Relaxed structures from a DFT study of the etch step *Al + *OH + HF(g) + HF(g) → *Al-F + HF(g) + H2O(g) (HF turning OH into H2O, with a second HF as the proton's relay) on amorphous Al2O3 with 7.2 OH per nm²

They can include metastable forms and reference structures, such as a clean host or a free molecule. Learned potentials proposed many of the starting structures, and made any amorphous part.

A slab (Al36FH13O60), relaxed in r2SCAN+rVV10 with the first 52 atoms held:
110
Lattice="10.3634 0 0 -0.0736 10.699 0 0 0 25" pbc="T T F"
H 0.559 4.656 6
H 9.607 0.713 6.199
H 5.632 10.403 6.731
O 0.467 5.129 6.829
O 9.748 10.666 6.761
H 9.216 6.821 7.071
O 5.081 10.394 7.52
H 5.85 3.325 7.611
H 1.074 0.032 7.696
O 8.667 6.339 7.703
O 9.895 2.857 7.856
O 7.309 9.059 7.923
O 7.394 1.112 8.008
O 5.21 2.731 8.013
O 2.407 3.369 8.13
Al 9.449 4.684 8.081
Al 1.776 5.05 8.104
O 2.843 6.349 8.106
Al 8.641 10.293 8.097
O 1.708 0.529 8.281
Al 1.059 2.227 8.485
Al 5.694 1.061 8.626
O 7.882 4.029 8.639
O 9.609 8.793 8.656
Al 8.473 2.212 8.85
Al 5.698 9.097 8.78
Al 8.071 7.672 8.858
O 3.776 9.044 9.201
Al 3.864 3.176 9.336
O 0.419 4.942 9.326
O 9.387 0.712 9.424
Al 3.141 7.388 9.432
O 4.031 1.361 9.509
O 6.329 7.542 9.528
Al 2.936 10.63 9.5
O 5.972 10.427 9.972
Al 6.879 4.149 10.114
O 0.801 2.328 10.245
O 5.134 4.168 10.174
Al 10.305 8.272 10.16
O 1.593 7.613 10.329
O 9.011 7.104 10.36
O 7.605 2.534 10.503
O 2.728 4.054 10.619
Al 0.226 0.58 10.739
O 4.096 6.629 10.674
Al 0.954 4.024 10.781
O 1.936 10.629 10.955
O 7.274 5.504 11.122
Al 5.875 6.843 11.183
O 9.971 9.604 11.252
Al 4.009 4.947 11.604
Al 5.887 10.122 11.642
Al 8.892 5.934 11.702
O 10.055 4.544 11.955
Al 8.016 1.817 12.088
Al 1.986 7.266 12.084
O 9.746 1.332 12.212
O 6.37 8.449 12.192
O 4.387 10.535 12.501
O 6.892 0.551 12.575
O 2.476 5.649 12.569
O 5.235 5.97 12.621
O 0.264 7.421 12.661
Al 2.552 10.393 12.687
O 4.512 3.568 12.77
Al 10.092 9.123 12.897
O 2.734 8.531 13.063
O 7.631 3.119 13.183
O 2.305 1.426 13.319
O 8.609 5.926 13.511
O 0.879 10.223 13.53
Al 0.403 1.204 13.71
Al 3.49 2.586 13.829
Al 6.01 3.334 13.781
Al 9.676 4.364 13.812
Al 7.06 8.507 13.873
Al 5.339 0.232 14.046
O 8.811 8.62 13.962
Al 2.264 5.354 14.314
Al 5.127 6.141 14.325
O 0.294 2.908 14.368
O 5.069 1.912 14.498
O 0.545 5.514 14.528
Al 9.955 7.039 14.461
H 1.254 3.252 14.68
O 2.604 3.73 14.787
O 6.486 7.146 14.805
O 6.617 9.993 14.788
O 9.406 0.906 14.923
O 6.044 4.714 14.917
O 3.49 6.564 14.879
Al 2.843 8.332 14.935
O 3.882 9.987 14.907
Al 7.64 5.628 15.095
O 0.979 8.044 15.173
O 8.652 4.136 15.343
Al 8.043 10.649 15.656
Al 9.179 2.511 15.825
O 8.851 6.74 15.939
H 3.886 10.056 15.879
H 0.832 8.361 16.073
H 8.567 7.583 16.349
O 7.627 1.567 16.36
O 3.004 8.616 16.689
O 8.482 9.41 16.788
H 6.951 1.817 16.99
F 10.131 2.509 17.189
H 3.025 7.877 17.296
H 8.919 9.647 17.607
